Relaxed crystal structures

Mg2As2O7 (C2/m), relaxed in r2SCAN+U:
{"group": "C2/m", "cell": {"a": 6.564, "b": 8.529, "c": 4.773, "beta": 103.41}, "sites": [["Mg", "4g", 0, 0.3109, 0], ["As", "4i", 0.2344, 0, 0.4014], ["O", "2c", 0, 0, 0.5], ["O", "4i", 0.4025, 0, 0.7255], ["O", "8j", 0.2338, 0.1639, 0.2093]]}

Sc2Si2O7 (C2/m), relaxed in r2SCAN+U:
{"group": "C2/m", "cell": {"a": 6.514, "b": 8.5, "c": 4.688, "beta": 102.82}, "sites": [["Sc", "4g", 0, 0.3097, 0], ["Si", "4i", 0.2239, 0, 0.408], ["O", "2c", 0, 0, 0.5], ["O", "4i", 0.3939, 0, 0.7204], ["O", "8j", 0.2359, 0.1575, 0.2131]]}
